Relaxed surfaces of Cu4V4Ni3Co (P2/m)

Miller indices refer to the conventional cell with roughly a = 4.4 Å, b = 2.6 Å, c = 25.0 Å, beta = 90.3°. A slab's termination, or an adsorbate's site, needn't be the most stable one. Unless it was free, the lattice is the bulk crystal's, which may come from another functional.

A (001) slab (8 Co, 32 Cu, 24 Ni and 32 V atoms), relaxed in RPBE:
96
Lattice="6.8293 0 0 0.895 6.7704 0 0 0 37.8654" pbc="T T F"
Cu 6.09 0.844 7.297
Cu 3.642 1.688 7.346
Cu 1.192 2.536 7.297
Cu 5.573 3.381 7.346
Cu 3.123 4.229 7.297
Cu 0.675 5.074 7.346
Cu 5.054 5.922 7.297
Cu 2.606 6.766 7.346
Cu 0.722 1.124 9.422
Cu 2.653 2.816 9.422
Cu 4.584 4.509 9.422
Cu 6.515 6.202 9.422
Cu 3.179 0.269 9.458
Cu 5.11 1.962 9.458
Cu 7.041 3.654 9.458
Cu 2.143 5.347 9.458
Ni 4.675 0.51 11.585
V 2.228 1.354 11.625
Ni 6.606 2.203 11.585
V 4.159 3.046 11.625
Ni 1.708 3.896 11.585
V 6.09 4.739 11.625
Ni 3.639 5.588 11.585
V 1.192 6.432 11.625
V 6.129 0.799 13.71
Ni 3.685 1.64 13.672
V 1.23 2.492 13.71
Ni 5.616 3.332 13.672
V 3.161 4.185 13.71
Ni 0.718 5.025 13.672
V 5.093 5.877 13.71
Ni 2.649 6.718 13.672
V 3.27 0.165 15.776
Co 0.807 1.027 15.778
V 5.201 1.858 15.776
Co 2.738 2.72 15.778
V 7.132 3.55 15.776
Co 4.669 4.413 15.778
V 2.234 5.243 15.776
Co 6.6 6.105 15.778
V 2.267 1.309 17.825
V 4.198 3.002 17.825
V 6.129 4.695 17.825
V 1.231 6.387 17.825
Ni 4.724 0.454 17.911
Ni 6.655 2.147 17.911
Ni 1.757 3.839 17.911
Ni 3.688 5.532 17.911
V 6.209 0.707 20.04
Ni 3.753 1.562 19.955
V 1.311 2.4 20.04
Ni 5.684 3.255 19.955
V 3.242 4.092 20.04
Ni 0.785 4.948 19.955
V 5.173 5.785 20.04
Ni 2.716 6.64 19.955
V 3.275 0.159 22.089
Co 0.84 0.989 22.088
V 5.207 1.851 22.089
Co 2.771 2.682 22.088
V 7.138 3.544 22.089
Co 4.702 4.374 22.088
V 2.239 5.237 22.089
Co 6.634 6.067 22.088
Ni 4.792 0.377 24.194
V 2.348 1.217 24.156
Ni 6.723 2.069 24.194
V 4.279 2.91 24.156
Ni 1.825 3.762 24.194
V 6.21 4.602 24.156
Ni 3.756 5.455 24.194
V 1.312 6.295 24.156
V 6.248 0.663 26.241
V 1.35 2.355 26.241
V 3.281 4.048 26.241
V 5.212 5.741 26.241
Ni 3.802 1.506 26.281
Ni 5.733 3.199 26.281
Ni 0.835 4.891 26.281
Ni 2.766 6.584 26.281
Cu 3.367 0.055 28.407
Cu 0.925 0.893 28.443
Cu 5.298 1.747 28.407
Cu 2.856 2.585 28.443
Cu 7.229 3.44 28.407
Cu 4.787 4.278 28.443
Cu 2.331 5.133 28.407
Cu 6.718 5.971 28.443
Cu 4.834 0.328 30.519
Cu 6.765 2.021 30.519
Cu 1.867 3.713 30.519
Cu 3.798 5.406 30.519
Cu 2.387 1.173 30.568
Cu 4.318 2.865 30.568
Cu 6.249 4.558 30.568
Cu 1.351 6.251 30.568

A (001) slab with H added as an adsorbate (8 Co, 32 Cu, 1 H, 24 Ni and 32 V atoms), relaxed in RPBE with the first 48 atoms held:
97
Lattice="6.8293 0 0 0.895 6.7704 0 0 0 37.8654" pbc="T T F"
Cu 6.09 0.844 6.047
Cu 1.192 2.536 6.047
Cu 3.123 4.229 6.047
Cu 5.054 5.922 6.047
Cu 3.642 1.688 6.096
Cu 5.573 3.381 6.096
Cu 0.675 5.074 6.096
Cu 2.606 6.766 6.096
Cu 3.179 0.269 8.208
Cu 0.722 1.124 8.172
Cu 5.11 1.962 8.208
Cu 2.653 2.816 8.172
Cu 7.041 3.654 8.208
Cu 4.584 4.509 8.172
Cu 2.143 5.347 8.208
Cu 6.515 6.202 8.172
Ni 4.675 0.51 10.335
Ni 6.606 2.203 10.335
Ni 1.708 3.896 10.335
Ni 3.639 5.588 10.335
V 2.228 1.354 10.375
V 4.159 3.046 10.375
V 6.09 4.739 10.375
V 1.192 6.432 10.375
Ni 3.685 1.64 12.422
Ni 5.616 3.332 12.422
Ni 0.718 5.025 12.422
Ni 2.649 6.718 12.422
V 6.129 0.799 12.46
V 1.23 2.492 12.46
V 3.161 4.185 12.46
V 5.093 5.877 12.46
V 3.27 0.165 14.526
Co 0.807 1.027 14.528
V 5.201 1.858 14.526
Co 2.738 2.72 14.528
V 7.132 3.55 14.526
Co 4.669 4.413 14.528
V 2.234 5.243 14.526
Co 6.6 6.105 14.528
V 2.267 1.309 16.575
V 4.198 3.002 16.575
V 6.129 4.695 16.575
V 1.231 6.387 16.575
Ni 4.724 0.454 16.661
Ni 6.655 2.147 16.661
Ni 1.757 3.839 16.661
Ni 3.688 5.532 16.661
Ni 3.753 1.561 18.707
Ni 5.685 3.254 18.706
Ni 0.786 4.946 18.706
Ni 2.718 6.639 18.707
V 6.212 0.706 18.792
V 1.312 2.399 18.794
V 3.243 4.09 18.792
V 5.174 5.784 18.793
V 3.28 0.154 20.846
Co 0.846 0.983 20.844
V 5.212 1.844 20.84
Co 2.776 2.675 20.844
V 7.143 3.538 20.843
Co 4.707 4.371 20.841
V 2.246 5.23 20.84
Co 6.637 6.062 20.841
V 2.354 1.21 22.919
V 4.284 2.905 22.905
V 6.216 4.595 22.911
V 1.315 6.289 22.905
Ni 4.798 0.371 22.953
Ni 6.729 2.063 22.951
Ni 1.83 3.755 22.951
Ni 3.761 5.447 22.953
V 6.256 0.649 24.997
Ni 3.816 1.501 25.043
V 1.359 2.346 24.998
Ni 5.737 3.19 25.035
V 3.294 4.039 24.997
Ni 0.842 4.886 25.035
V 5.216 5.736 25.005
Ni 2.769 6.569 25.043
Cu 3.362 0.06 27.185
Cu 0.937 0.881 27.193
Cu 5.328 1.739 27.185
Cu 2.866 2.571 27.193
Cu 7.235 3.433 27.152
Cu 4.798 4.267 27.193
Cu 2.335 5.102 27.185
Cu 6.728 5.958 27.193
Cu 4.829 0.334 29.269
Cu 6.776 2.017 29.327
Cu 4.34 2.868 29.307
Cu 1.869 3.703 29.327
Cu 6.235 4.574 29.311
Cu 3.793 5.412 29.269
Cu 1.345 6.229 29.307
Cu 2.382 1.179 29.4
H 1.36 2.344 30.291

A (001) slab with H added as an adsorbate (8 Co, 32 Cu, 1 H, 24 Ni and 32 V atoms), relaxed in RPBE with the first 48 atoms held:
97
Lattice="6.8293 0 0 0.895 6.7704 0 0 0 37.8654" pbc="T T F"
Cu 6.09 0.844 6.047
Cu 1.192 2.536 6.047
Cu 3.123 4.229 6.047
Cu 5.054 5.922 6.047
Cu 3.642 1.688 6.096
Cu 5.573 3.381 6.096
Cu 0.675 5.074 6.096
Cu 2.606 6.766 6.096
Cu 3.179 0.269 8.208
Cu 0.722 1.124 8.172
Cu 5.11 1.962 8.208
Cu 2.653 2.816 8.172
Cu 7.041 3.654 8.208
Cu 4.584 4.509 8.172
Cu 2.143 5.347 8.208
Cu 6.515 6.202 8.172
Ni 4.675 0.51 10.335
Ni 6.606 2.203 10.335
Ni 1.708 3.896 10.335
Ni 3.639 5.588 10.335
V 2.228 1.354 10.375
V 4.159 3.046 10.375
V 6.09 4.739 10.375
V 1.192 6.432 10.375
Ni 3.685 1.64 12.422
Ni 5.616 3.332 12.422
Ni 0.718 5.025 12.422
Ni 2.649 6.718 12.422
V 6.129 0.799 12.46
V 1.23 2.492 12.46
V 3.161 4.185 12.46
V 5.093 5.877 12.46
V 3.27 0.165 14.526
Co 0.807 1.027 14.528
V 5.201 1.858 14.526
Co 2.738 2.72 14.528
V 7.132 3.55 14.526
Co 4.669 4.413 14.528
V 2.234 5.243 14.526
Co 6.6 6.105 14.528
V 2.267 1.309 16.575
V 4.198 3.002 16.575
V 6.129 4.695 16.575
V 1.231 6.387 16.575
Ni 4.724 0.454 16.661
Ni 6.655 2.147 16.661
Ni 1.757 3.839 16.661
Ni 3.688 5.532 16.661
Ni 3.754 1.561 18.707
Ni 5.685 3.254 18.707
Ni 0.787 4.946 18.707
Ni 2.717 6.639 18.707
V 6.211 0.706 18.794
V 1.312 2.397 18.793
V 3.244 4.091 18.792
V 5.176 5.784 18.793
V 3.28 0.154 20.842
Co 0.845 0.984 20.844
V 5.21 1.847 20.844
Co 2.775 2.678 20.841
V 7.142 3.539 20.842
Co 4.705 4.37 20.841
V 2.242 5.233 20.845
Co 6.638 6.062 20.844
V 2.353 1.214 22.909
V 4.285 2.903 22.91
V 6.212 4.597 22.909
V 1.319 6.287 22.92
Ni 4.799 0.369 22.951
Ni 6.73 2.062 22.951
Ni 1.829 3.757 22.951
Ni 3.76 5.45 22.951
V 6.258 0.651 24.992
Ni 3.809 1.493 25.034
V 1.37 2.35 24.997
Ni 5.745 3.19 25.034
V 3.288 4.04 24.996
V 5.215 5.72 24.997
Ni 0.836 4.879 25.052
Ni 2.778 6.581 25.052
Cu 5.312 1.731 27.131
Cu 3.394 0.042 27.175
Cu 0.933 0.879 27.205
Cu 2.886 2.566 27.211
Cu 7.238 3.411 27.175
Cu 4.802 4.245 27.211
Cu 2.344 5.118 27.152
Cu 6.731 5.961 27.205
Cu 4.866 0.306 29.325
Cu 2.394 1.133 29.311
Cu 6.783 1.986 29.325
Cu 1.905 3.672 29.266
Cu 6.287 4.546 29.311
Cu 3.835 5.363 29.266
Cu 1.398 6.196 29.31
Cu 4.358 2.82 29.392
H 5.386 1.647 30.302

A (001) slab with H added as an adsorbate (8 Co, 32 Cu, 1 H, 24 Ni and 32 V atoms), relaxed in RPBE with the first 48 atoms held:
97
Lattice="6.8293 0 0 0.895 6.7704 0 0 0 37.8654" pbc="T T F"
Cu 6.09 0.844 6.047
Cu 1.192 2.536 6.047
Cu 3.123 4.229 6.047
Cu 5.054 5.922 6.047
Cu 3.642 1.688 6.096
Cu 5.573 3.381 6.096
Cu 0.675 5.074 6.096
Cu 2.606 6.766 6.096
Cu 3.179 0.269 8.208
Cu 0.722 1.124 8.172
Cu 5.11 1.962 8.208
Cu 2.653 2.816 8.172
Cu 7.041 3.654 8.208
Cu 4.584 4.509 8.172
Cu 2.143 5.347 8.208
Cu 6.515 6.202 8.172
Ni 4.675 0.51 10.335
Ni 6.606 2.203 10.335
Ni 1.708 3.896 10.335
Ni 3.639 5.588 10.335
V 2.228 1.354 10.375
V 4.159 3.046 10.375
V 6.09 4.739 10.375
V 1.192 6.432 10.375
Ni 3.685 1.64 12.422
Ni 5.616 3.332 12.422
Ni 0.718 5.025 12.422
Ni 2.649 6.718 12.422
V 6.129 0.799 12.46
V 1.23 2.492 12.46
V 3.161 4.185 12.46
V 5.093 5.877 12.46
V 3.27 0.165 14.526
Co 0.807 1.027 14.528
V 5.201 1.858 14.526
Co 2.738 2.72 14.528
V 7.132 3.55 14.526
Co 4.669 4.413 14.528
V 2.234 5.243 14.526
Co 6.6 6.105 14.528
V 2.267 1.309 16.575
V 4.198 3.002 16.575
V 6.129 4.695 16.575
V 1.231 6.387 16.575
Ni 4.724 0.454 16.661
Ni 6.655 2.147 16.661
Ni 1.757 3.839 16.661
Ni 3.688 5.532 16.661
Ni 3.752 1.563 18.706
Ni 5.683 3.256 18.706
Ni 0.785 4.949 18.706
Ni 2.716 6.641 18.706
V 6.209 0.708 18.793
V 1.31 2.4 18.793
V 3.242 4.093 18.792
V 5.173 5.786 18.792
V 3.276 0.157 20.842
Co 0.843 0.987 20.841
V 5.208 1.85 20.841
Co 2.772 2.682 20.841
V 7.139 3.542 20.841
Co 4.703 4.373 20.84
V 2.241 5.236 20.842
Co 6.633 6.066 20.841
V 2.349 1.219 22.909
Ni 6.724 2.068 22.948
V 4.282 2.908 22.906
V 6.212 4.599 22.906
Ni 3.758 5.452 22.948
V 1.31 6.294 22.909
Ni 4.791 0.376 22.952
Ni 1.826 3.762 22.952
V 6.248 0.656 24.992
Ni 3.807 1.506 25.045
V 1.357 2.355 24.992
Ni 5.732 3.2 25.033
V 3.287 4.045 25.003
Ni 0.834 4.886 25.045
V 5.215 5.734 25.003
Ni 2.768 6.581 25.024
Cu 3.356 0.058 27.175
Cu 0.927 0.89 27.168
Cu 5.312 1.743 27.172
Cu 2.851 2.571 27.208
Cu 7.231 3.425 27.172
Cu 4.793 4.271 27.19
Cu 2.329 5.144 27.175
Cu 6.733 5.973 27.208
Cu 4.794 0.334 29.264
Cu 6.762 2.025 29.324
Cu 4.312 2.868 29.309
Cu 1.867 3.754 29.264
Cu 6.247 4.564 29.309
Cu 3.803 5.4 29.271
Cu 2.361 1.192 29.391
Cu 1.335 6.279 29.391
H 0.871 0.954 30.314

A (001) slab with S added as an adsorbate (8 Co, 32 Cu, 24 Ni, 1 S and 32 V atoms), relaxed in RPBE with the first 48 atoms held:
97
Lattice="6.8293 0 0 0.895 6.7704 0 0 0 37.8654" pbc="T T F"
Cu 6.09 0.844 6.047
Cu 1.192 2.536 6.047
Cu 3.123 4.229 6.047
Cu 5.054 5.922 6.047
Cu 3.642 1.688 6.096
Cu 5.573 3.381 6.096
Cu 0.675 5.074 6.096
Cu 2.606 6.766 6.096
Cu 3.179 0.269 8.208
Cu 0.722 1.124 8.172
Cu 5.11 1.962 8.208
Cu 2.653 2.816 8.172
Cu 7.041 3.654 8.208
Cu 4.584 4.509 8.172
Cu 2.143 5.347 8.208
Cu 6.515 6.202 8.172
Ni 4.675 0.51 10.335
Ni 6.606 2.203 10.335
Ni 1.708 3.896 10.335
Ni 3.639 5.588 10.335
V 2.228 1.354 10.375
V 4.159 3.046 10.375
V 6.09 4.739 10.375
V 1.192 6.432 10.375
Ni 3.685 1.64 12.422
Ni 5.616 3.332 12.422
Ni 0.718 5.025 12.422
Ni 2.649 6.718 12.422
V 6.129 0.799 12.46
V 1.23 2.492 12.46
V 3.161 4.185 12.46
V 5.093 5.877 12.46
V 3.27 0.165 14.526
Co 0.807 1.027 14.528
V 5.201 1.858 14.526
Co 2.738 2.72 14.528
V 7.132 3.55 14.526
Co 4.669 4.413 14.528
V 2.234 5.243 14.526
Co 6.6 6.105 14.528
V 2.267 1.309 16.575
V 4.198 3.002 16.575
V 6.129 4.695 16.575
V 1.231 6.387 16.575
Ni 4.724 0.454 16.661
Ni 6.655 2.147 16.661
Ni 1.757 3.839 16.661
Ni 3.688 5.532 16.661
Ni 3.755 1.56 18.706
Ni 5.686 3.253 18.706
Ni 0.787 4.945 18.706
Ni 2.719 6.638 18.706
V 6.213 0.705 18.792
V 1.314 2.397 18.791
V 3.244 4.088 18.792
V 5.176 5.782 18.791
V 3.281 0.152 20.845
Co 0.849 0.98 20.842
V 5.215 1.841 20.838
Co 2.779 2.672 20.842
V 7.146 3.534 20.84
Co 4.709 4.368 20.839
V 2.248 5.227 20.838
Co 6.639 6.06 20.839
Ni 4.801 0.37 22.949
V 2.354 1.21 22.918
Ni 6.734 2.061 22.948
V 4.29 2.904 22.903
Ni 1.832 3.75 22.948
V 6.219 4.592 22.903
Ni 3.761 5.445 22.949
V 1.316 6.283 22.903
V 6.262 0.654 25.001
Ni 3.823 1.502 25.038
V 1.359 2.346 24.999
Ni 5.74 3.192 25.029
V 3.288 4.034 25.001
Ni 0.84 4.883 25.029
V 5.216 5.736 24.989
Ni 2.767 6.563 25.038
Cu 3.351 0.073 27.167
Cu 0.935 0.891 27.204
Cu 5.316 1.745 27.181
Cu 2.857 2.575 27.204
Cu 7.239 3.428 27.171
Cu 4.798 4.264 27.183
Cu 2.33 5.114 27.181
Cu 6.73 5.958 27.183
Cu 4.825 0.308 29.238
Cu 3.82 5.412 29.238
Cu 6.694 2.007 29.341
Cu 4.317 2.873 29.296
Cu 1.89 3.782 29.341
Cu 6.234 4.575 29.311
Cu 1.343 6.253 29.296
Cu 2.428 1.125 29.446
S 1.346 2.361 30.988

A (001) slab with S added as an adsorbate (8 Co, 32 Cu, 24 Ni, 1 S and 32 V atoms), relaxed in RPBE with the first 48 atoms held:
97
Lattice="6.8293 0 0 0.895 6.7704 0 0 0 37.8654" pbc="T T F"
Cu 6.09 0.844 6.047
Cu 1.192 2.536 6.047
Cu 3.123 4.229 6.047
Cu 5.054 5.922 6.047
Cu 3.642 1.688 6.096
Cu 5.573 3.381 6.096
Cu 0.675 5.074 6.096
Cu 2.606 6.766 6.096
Cu 3.179 0.269 8.208
Cu 0.722 1.124 8.172
Cu 5.11 1.962 8.208
Cu 2.653 2.816 8.172
Cu 7.041 3.654 8.208
Cu 4.584 4.509 8.172
Cu 2.143 5.347 8.208
Cu 6.515 6.202 8.172
Ni 4.675 0.51 10.335
Ni 6.606 2.203 10.335
Ni 1.708 3.896 10.335
Ni 3.639 5.588 10.335
V 2.228 1.354 10.375
V 4.159 3.046 10.375
V 6.09 4.739 10.375
V 1.192 6.432 10.375
Ni 3.685 1.64 12.422
Ni 5.616 3.332 12.422
Ni 0.718 5.025 12.422
Ni 2.649 6.718 12.422
V 6.129 0.799 12.46
V 1.23 2.492 12.46
V 3.161 4.185 12.46
V 5.093 5.877 12.46
V 3.27 0.165 14.526
Co 0.807 1.027 14.528
V 5.201 1.858 14.526
Co 2.738 2.72 14.528
V 7.132 3.55 14.526
Co 4.669 4.413 14.528
V 2.234 5.243 14.526
Co 6.6 6.105 14.528
V 2.267 1.309 16.575
V 4.198 3.002 16.575
V 6.129 4.695 16.575
V 1.231 6.387 16.575
Ni 4.724 0.454 16.661
Ni 6.655 2.147 16.661
Ni 1.757 3.839 16.661
Ni 3.688 5.532 16.661
Ni 3.756 1.559 18.706
Ni 5.687 3.251 18.706
Ni 0.789 4.944 18.706
Ni 2.719 6.637 18.706
V 6.214 0.703 18.791
V 1.315 2.395 18.793
V 3.245 4.088 18.791
V 5.176 5.782 18.793
V 3.285 0.148 20.841
Co 0.851 0.978 20.842
V 5.217 1.841 20.843
Co 2.781 2.67 20.842
V 7.146 3.534 20.841
Co 4.712 4.363 20.839
V 2.249 5.225 20.843
Co 6.643 6.056 20.839
Ni 4.805 0.363 22.946
V 2.36 1.203 22.911
V 4.293 2.896 22.911
V 6.224 4.586 22.905
Ni 3.768 5.439 22.946
V 1.324 6.279 22.911
Ni 6.741 2.056 22.953
Ni 1.836 3.742 22.953
V 6.263 0.645 24.978
Ni 3.826 1.492 25.04
V 1.365 2.339 25.018
Ni 5.748 3.188 25.044
V 3.297 4.031 24.978
Ni 0.843 4.875 25.044
V 5.229 5.722 24.989
Ni 2.777 6.558 25.04
Cu 3.38 0.039 27.137
Cu 0.937 0.86 27.204
Cu 5.335 1.722 27.154
Cu 2.887 2.569 27.204
Cu 7.257 3.408 27.195
Cu 4.83 4.255 27.205
Cu 2.35 5.092 27.154
Cu 6.735 5.925 27.205
Cu 4.858 0.271 29.231
Cu 3.852 5.375 29.231
Cu 2.447 1.103 29.307
Cu 6.792 1.91 29.346
Cu 4.363 2.809 29.293
Cu 1.973 3.672 29.346
Cu 1.401 6.198 29.293
Cu 6.264 4.541 29.448
S 0.512 3.312 31.007
